Relaxed structures: MgP2

In MgP2, one P atom in 24 (4-fold site) was replaced by Sn or Te. All runs used one cell of 36 atoms, in which the atoms and the lattice relaxed.

Sn substituting for P (4-fold site) in MgP2 (Cmce), 1 in 24, relaxed in r2SCAN:
36
Lattice="-7.4673 0.0071 0.0206 0.008 -8.4095 0.0274 3.6996 4.1653 10.9727" pbc="T T T"
P -3.878 -6.36 1.281
P -0.034 -2.287 1.29
Mg 0.052 -5.699 1.556
Mg -3.913 -1.758 1.644
Sn -2.02 0.394 1.581
P -5.791 -3.634 1.692
P -1.739 -3.646 1.664
P -5.417 0.533 1.693
P -2.022 -3.682 3.85
Mg -3.697 -5.8 3.944
P -5.467 -3.692 3.885
P -5.771 0.519 3.856
Mg -0.035 -1.574 3.969
P -1.725 0.492 4.074
P 0.001 -6.551 4.255
P -3.748 -2.393 4.318
Mg -0.001 -4.227 5.512
Mg -3.782 -0.018 5.559
P -3.769 2.348 6.742
P -0.04 -1.9 6.797
Mg -0.003 1.529 7.046
P -2.026 -4.766 7.142
Mg -3.738 -2.671 7.09
P 2.006 -4.746 7.165
P 1.685 -0.59 7.158
P -1.741 -0.544 7.162
P -1.666 -4.786 9.304
P 1.996 -0.581 9.335
P -2.043 -0.505 9.329
P 1.741 -4.77 9.354
Mg -3.785 1.532 9.404
Mg 0.001 -2.672 9.453
P -3.722 -1.851 9.748
P 0.016 2.294 9.681
Mg -3.572 -4.229 10.901
Mg -0.059 -0.011 10.934

Sn substituting for P (4-fold site) in MgP2 (Cmce), 1 in 24, relaxed in PBEsol:
36
Lattice="-7.429 0.0022 0.026 0.0025 -8.3426 0.0278 3.6752 4.1338 10.8944" pbc="T T T"
P -3.859 -6.302 1.288
P -0.033 -2.264 1.272
Mg 0.033 -5.674 1.549
P -1.738 -3.627 1.641
Mg -3.911 -1.748 1.635
Sn -2.003 0.363 1.566
P -5.76 -3.639 1.67
P -5.395 0.519 1.68
P -2.009 -3.664 3.829
P -5.746 0.494 3.842
Mg -3.677 -5.77 3.929
P -5.448 -3.687 3.867
Mg -0.029 -1.583 3.939
P -1.723 0.465 4.067
P -0.013 -6.494 4.222
P -3.736 -2.37 4.29
Mg -0.008 -4.194 5.472
Mg -3.786 -0.023 5.523
P -3.758 2.32 6.699
P -0.054 -1.896 6.751
Mg -3.726 -2.639 7.049
Mg -0.005 1.532 6.996
P -2.018 -4.72 7.077
P 1.98 -4.689 7.109
P 1.667 -0.577 7.101
P -1.747 -0.52 7.096
P -1.663 -4.743 9.241
P 1.733 -4.701 9.303
P 1.974 -0.557 9.28
P -2.029 -0.492 9.272
Mg -3.764 1.529 9.345
Mg -0.017 -2.634 9.396
P 0.026 2.276 9.622
P -3.708 -1.842 9.684
Mg -3.554 -4.197 10.824
Mg -0.06 -0.005 10.861

Te substituting for P (4-fold site) in MgP2 (Cmce), 1 in 24, relaxed in r2SCAN:
36
Lattice="-7.5429 0.0131 0.0176 0.0146 -8.3855 0.0165 3.7381 4.1648 10.9039" pbc="T T T"
P -3.999 -6.303 1.333
P -0.024 -2.314 1.259
Mg 0.079 -5.699 1.547
P -5.795 -3.678 1.649
P -1.724 -3.682 1.639
Mg -4.039 -1.643 1.596
Te -2 0.373 1.582
P -5.575 0.607 1.674
P -5.51 -3.651 3.844
P -2.034 -3.658 3.815
P -5.836 0.522 3.846
Mg 0.022 -1.6 3.916
Mg -3.768 -5.715 3.951
P -1.687 0.485 4.059
P -3.77 -2.343 4.219
P 0.023 -6.541 4.262
Mg -0.004 -4.207 5.473
Mg -3.841 -0.007 5.504
P -0.027 -1.884 6.729
P -3.798 2.343 6.721
Mg -3.762 -2.659 7.03
Mg -0.002 1.519 7.026
P -2.036 -4.74 7.082
P 2.039 -4.726 7.102
P 1.702 -0.573 7.106
P -1.756 -0.55 7.086
P -1.664 -4.728 9.238
P 1.761 -4.728 9.284
P 2.022 -0.588 9.279
P -2.058 -0.515 9.262
Mg -3.821 1.5 9.348
Mg -0.006 -2.633 9.357
P 0.017 2.334 9.644
P -3.762 -1.855 9.678
Mg -3.603 -4.244 10.803
Mg -0.015 0.023 10.863

Te substituting for P (4-fold site) in MgP2 (Cmce), 1 in 24, relaxed in PBEsol:
36
Lattice="-7.5067 0.0054 0.0219 0.0059 -8.32 0.0126 3.7181 4.141 10.827" pbc="T T T"
P -0.021 -2.293 1.248
P -3.989 -6.243 1.33
Mg 0.051 -5.673 1.539
P -5.766 -3.69 1.623
P -1.729 -3.657 1.614
Mg -4.036 -1.643 1.579
Te -1.997 0.357 1.57
P -5.554 0.588 1.662
P -5.491 -3.649 3.823
P -2.022 -3.637 3.794
P -5.808 0.499 3.834
Mg -3.741 -5.692 3.935
Mg 0.022 -1.597 3.882
P -1.69 0.469 4.059
P 0.011 -6.479 4.222
P -3.759 -2.321 4.186
Mg -0.008 -4.169 5.426
Mg -3.836 -0.011 5.47
P -0.034 -1.875 6.683
P -3.781 2.318 6.681
P -2.028 -4.69 7.014
P 2.013 -4.67 7.039
Mg -3.754 -2.628 6.978
P 1.689 -0.555 7.047
P -1.759 -0.531 7.02
Mg -0.005 1.527 6.972
P -1.666 -4.678 9.173
P 1.754 -4.663 9.226
P 2.006 -0.563 9.222
P -2.044 -0.501 9.204
Mg -0.017 -2.595 9.309
Mg -3.8 1.502 9.292
P -3.747 -1.846 9.609
P 0.026 2.322 9.58
Mg -3.594 -4.209 10.727
Mg -0.014 0.035 10.779
